Relaxed point defects in GdNi7O12 (Im-3)

Each is one defect in a periodic cell, named by the atoms that it adds and removes. Nearby atoms may have rearranged, and its site needn't be the most stable one. Unless it was free, the lattice is the bulk crystal's, which may come from another functional.

One O vacancy (Gd4Ni28O47, net moment 58 μB), relaxed in r2SCAN+U:
79
Lattice="7.2038 7.2038 0 0 -7.2038 7.2038 7.2038 0 -7.2038" pbc="T T T"
O 10.943 2.498 -5.735
Ni 9.149 1.816 -5.432
Ni 12.667 5.457 -5.377
O 7.263 -0.964 -5.112
O 13.082 3.614 -4.838
O 8.704 3.489 -4.7
O 9.485 1.266 -3.672
O 12.062 1.374 -3.592
Ni 7.216 3.475 -3.551
Gd 10.898 3.641 -3.574
O 9.562 5.745 -3.602
Ni 10.758 7.176 -3.56
Ni 7.213 -3.634 -3.544
Ni 7.852 -0.071 -3.454
O 12.048 5.792 -3.538
O 7.154 1.499 -2.577
O 13.022 3.592 -2.303
O 7.204 -1.293 -2.114
O 8.409 3.655 -2.142
Ni 5.436 1.793 -1.854
Ni 5.415 -1.821 -1.778
Ni 8.989 1.81 -1.794
Ni 12.579 1.763 -1.785
Ni 9.002 5.404 -1.801
Ni 8.983 -1.877 -1.714
O 2.363 -0.041 -1.404
O 10.822 2.297 -1.369
O 10.796 4.818 -1.38
O 12.138 -0.076 -1.257
O 9.354 -0.073 -1.224
O 5.113 -0.028 -1.244
O 3.686 2.187 -1.173
Ni 3.67 0.074 -0.074
O 6.114 2.143 -0.096
Ni 7.264 3.61 -0.074
O 5.865 4.856 -0.072
O 5.922 -5.094 0.039
O 5.892 -2.268 0
Ni 10.764 -0.053 0.028
Ni 3.715 3.637 0.019
Ni 10.746 3.567 0.014
O 8.412 5.085 -0.007
O 8.387 -5.052 0.122
Ni 7.13 -3.664 0.127
O 8.421 -2.304 0.106
Gd 7.194 -0.104 0.084
O 8.615 2.359 0.055
O 2.258 0.084 1.145
O 10.808 -2.202 1.278
O 9.385 0.03 1.278
O 12.161 0.024 1.278
O 4.961 0.067 1.279
O 3.535 -4.843 1.434
O 3.551 -2.368 1.402
Ni 5.32 -5.444 1.816
Ni 9 -1.854 1.842
Ni 5.391 -1.842 1.818
Ni 1.785 -1.74 1.754
Ni 5.459 1.836 1.782
Ni 8.979 1.814 1.812
O 6.059 -3.758 2.191
O 7.207 1.234 2.18
O 7.214 -1.295 2.256
O 1.357 -3.597 2.38
O 4.741 -5.769 3.615
Gd 3.506 -3.61 3.583
O 2.278 -1.35 3.59
O 4.841 -1.42 3.615
Ni 3.619 -0.028 3.582
Ni 7.203 0.014 3.6
O 9.452 1.319 3.574
O 5.7 -3.596 4.732
O 1.407 -3.616 4.904
O 7.188 -1.215 5.008
O 7.162 1.302 4.951
Ni 5.374 -1.842 5.37
Ni 1.81 -5.415 5.455
O 3.58 -2.443 5.754
Gd 7.167 -0.041 7.089
